Relaxed crystal structures

BiMg2O2(AsO4) (Pnma), relaxed in r2SCAN:
{"group": "Pnma", "cell": {"a": 12.175, "b": 5.404, "c": 7.919}, "sites": [["Bi", "4c", 0.0933, 0.25, 0.0151], ["Mg", "4c", 0.0981, 0.75, 0.69], ["Mg", "4c", 0.0868, 0.75, 0.2965], ["As", "4c", 0.1989, 0.25, 0.4749], ["O", "8d", 0.9924, 0.0036, 0.1716], ["O", "8d", 0.1198, 0.5066, 0.4926], ["O", "4c", 0.2989, 0.25, 0.6186], ["O", "4c", 0.2508, 0.25, 0.2791]]}

LiBiMgMoO6 (Pnma), relaxed in r2SCAN:
{"group": "Pnma", "cell": {"a": 12.725, "b": 5.531, "c": 7.921}, "sites": [["Bi", "4c", 0.0834, 0.25, -0.0028], ["Li", "4c", 0.0825, 0.75, 0.7042], ["Mg", "4c", 0.0854, 0.75, 0.3115], ["Mo", "4c", 0.1999, 0.25, 0.5103], ["O", "8d", 1.0056, -0.0059, 0.169], ["O", "8d", 0.1179, 0.5097, 0.5011], ["O", "4c", 0.2725, 0.25, 0.7006], ["O", "4c", 0.2868, 0.25, 0.3409]]}

Bi2Mo3O12 (Pbcn), no spin, relaxed in r2SCAN:
{"group": "Pbcn", "cell": {"a": 14.144, "b": 10.178, "c": 10.306}, "sites": [["Bi", "8d", 0.3813, 0.2479, 0.4641], ["Mo", "4c", 0, 0.4762, 0.25], ["Mo", "8d", 0.359, 0.3949, 0.1207], ["O", "8d", 0.1318, 0.0656, 0.0936], ["O", "8d", 0.0524, 0.377, 0.1296], ["O", "8d", 0.2704, 0.3284, 0.0204], ["O", "8d", 0.412, 0.0765, 0.3208], ["O", "8d", 0.4682, 0.3182, 0.0854], ["O", "8d", 0.33, 0.3674, 0.2853]]}

Bi2Mo3O12 (Pbcn), relaxed in r2SCAN:
{"group": "Pbcn", "cell": {"a": 14.153, "b": 10.177, "c": 10.307}, "sites": [["Bi", "8d", 0.3814, 0.2479, 0.4641], ["Mo", "4c", 0, 0.4763, 0.25], ["Mo", "8d", 0.3591, 0.3946, 0.1206], ["O", "8d", 0.1315, 0.0653, 0.0934], ["O", "8d", 0.0523, 0.3771, 0.1296], ["O", "8d", 0.2704, 0.3284, 0.0205], ["O", "8d", 0.4121, 0.0765, 0.3208], ["O", "8d", 0.4681, 0.3176, 0.0851], ["O", "8d", 0.3303, 0.3673, 0.2853]]}

Ca2BiVO6 (Cmc21), relaxed in r2SCAN:
{"group": "Cmc2_1", "cell": {"a": 8.878, "b": 11.938, "c": 5.545}, "sites": [["Bi", "4a", 0, 0.0901, 0.25], ["Ca", "8b", 0.3035, 0.1064, 0.7639], ["V", "4a", 0.5, 0.1836, 0.3116], ["O", "8b", 0.1525, -0.004, 0.0106], ["O", "8b", 0.3441, 0.2475, 0.4296], ["O", "4a", 0.5, 0.0534, 0.4425], ["O", "4a", 0.5, 0.1824, 1.0018]]}
